Relaxed structures: I4/mmm NbPd3(112) on Pmc21 ScAlN2(010) [wurtzite (10-10)]

3 cells of NbPd3(112) on 5 of ScAlN2(010), with [11-1] along [001]; the film is strained by +1.6% and +0.5% in the plane and −0.6% along its normal. The learned potential PET-MAD placed the film on the substrate, for up to three pairs of terminations. DFT then relaxed up to 6 Å on each side of the interface, with the rest of the substrate held and the rest of the film rigid, and the same atoms of each slab alone.

The strained slab of I4/mmm NbPd3(112) alone (18 Nb and 54 Pd atoms), relaxed in r2SCAN+rVV10:
72
Lattice="0 4.9339 0 -16.6087 0 0 0 0 25.6" pbc="T T F"
Pd -14.364 0.153 7.127
Pd -8.828 0.152 7.127
Pd -3.292 0.153 7.127
Pd -15.73 2.684 7.205
Pd -12.998 2.683 7.204
Pd -10.194 2.683 7.205
Pd -7.462 2.683 7.204
Pd -4.657 2.684 7.205
Pd -1.926 2.684 7.204
Nb -11.596 0.165 7.364
Nb -6.059 0.164 7.364
Nb -0.523 0.164 7.364
Nb -14.364 3.56 9.341
Nb -8.828 3.56 9.341
Nb -3.291 3.56 9.342
Pd -15.745 1.055 9.445
Pd -12.983 1.055 9.445
Pd -10.208 1.055 9.445
Pd -7.447 1.055 9.445
Pd -4.672 1.055 9.445
Pd -1.911 1.055 9.444
Pd -11.596 3.523 9.443
Pd -6.06 3.522 9.443
Pd -0.524 3.523 9.443
Nb -11.596 1.947 11.708
Nb -6.06 1.947 11.708
Nb -0.524 1.947 11.708
Pd -14.365 1.962 11.679
Pd -8.829 1.962 11.679
Pd -3.292 1.962 11.679
Pd -15.741 4.42 11.679
Pd -12.989 4.42 11.679
Pd -10.204 4.42 11.679
Pd -7.453 4.42 11.679
Pd -4.668 4.42 11.679
Pd -1.917 4.42 11.679
Nb -14.365 0.388 13.914
Pd -11.598 0.389 13.915
Nb -8.829 0.388 13.914
Pd -6.061 0.389 13.915
Nb -3.293 0.388 13.914
Pd -0.525 0.389 13.915
Pd -15.752 2.855 13.916
Pd -12.979 2.855 13.916
Pd -10.216 2.855 13.916
Pd -7.442 2.855 13.916
Pd -4.679 2.855 13.916
Pd -1.906 2.855 13.916
Pd -15.745 1.274 16.151
Pd -12.984 1.276 16.151
Pd -10.209 1.274 16.151
Pd -7.448 1.276 16.151
Pd -4.673 1.274 16.151
Pd -1.911 1.276 16.151
Nb -11.597 3.72 16.248
Nb -6.061 3.72 16.248
Nb -0.525 3.72 16.248
Pd -14.368 3.767 16.157
Pd -8.831 3.767 16.157
Pd -3.295 3.767 16.157
Nb -14.365 2.2 18.229
Nb -8.829 2.2 18.229
Nb -3.292 2.2 18.229
Pd -15.754 4.581 18.393
Pd -12.977 4.58 18.392
Pd -10.217 4.581 18.393
Pd -7.441 4.58 18.392
Pd -4.681 4.581 18.393
Pd -1.905 4.58 18.392
Pd -11.599 2.167 18.453
Pd -6.062 2.167 18.453
Pd -0.526 2.167 18.453
